Relaxed structures from a DFT study of the aqueous oxidation of the Ge-H bond of GeH(GeH3)2-H (a cluster model of germanium) by H2O2; 4 further explicit waters, one-step oxidation

They can include metastable forms and fragments. Learned potentials proposed many of the starting structures.

The reactants' complex (3 Ge, 18 H and 6 O atoms, singlet), relaxed in B3LYP-D4 in a continuum of water:
27
pbc="F F F"
Ge 2.849 -2.051 -1.309
Ge 1.43 -0.319 -2.268
Ge 1.603 1.776 -1.038
H 1.849 -0.07 -3.735
O -1.425 -2.153 0.215
O -2.565 -1.335 0.552
O 0.461 -0.986 1.782
O -1.611 2.422 1.093
O -2.293 0.806 -1.02
O -1.846 0.214 2.74
H 2.77 -3.352 -2.136
H 4.319 -1.581 -1.293
H 2.43 -2.372 0.138
H -0.039 -0.798 -2.292
H 3.013 2.379 -1.21
H 1.371 1.553 0.473
H 0.569 2.812 -1.525
H -0.691 -1.753 0.76
H -2.493 -0.57 -0.095
H -0.19 -0.467 2.302
H 0.954 -0.326 1.269
H -1.69 1.719 1.78
H -0.663 2.62 1.051
H -1.512 0.671 -1.58
H -2.004 1.452 -0.326
H -2.263 -0.406 2.096
H -2.332 0.117 3.573

The products' complex (3 Ge, 18 H and 6 O atoms, singlet), relaxed in B3LYP-D4 in a continuum of water:
27
pbc="F F F"
Ge -0.47 2.888 -0.843
Ge 1.573 1.577 -0.563
Ge 2.394 1.432 1.733
H -0.182 -0.271 -2.112
O 1.249 -0.131 -1.175
O -2.528 -1.397 -0.503
O -1.04 -0.385 -2.602
O -0.962 -3.602 -0.12
O -1.292 -0.181 1.702
O 0.794 -1.825 0.944
H -0.171 4.377 -0.568
H -1.019 2.754 -2.28
H -1.564 2.424 0.139
H 2.672 2.083 -1.528
H 1.23 1.227 2.719
H 3.125 2.74 2.097
H 3.38 0.254 1.873
H 1.125 -0.756 -0.421
H -2.182 -0.895 0.27
H -1.308 0.516 -2.838
H -2.06 -1.004 -1.279
H -1.397 -4.204 0.503
H -1.617 -2.871 -0.276
H -0.467 -0.697 1.554
H -1.053 0.733 1.484
H 1.521 -2.197 1.466
H 0.249 -2.589 0.624
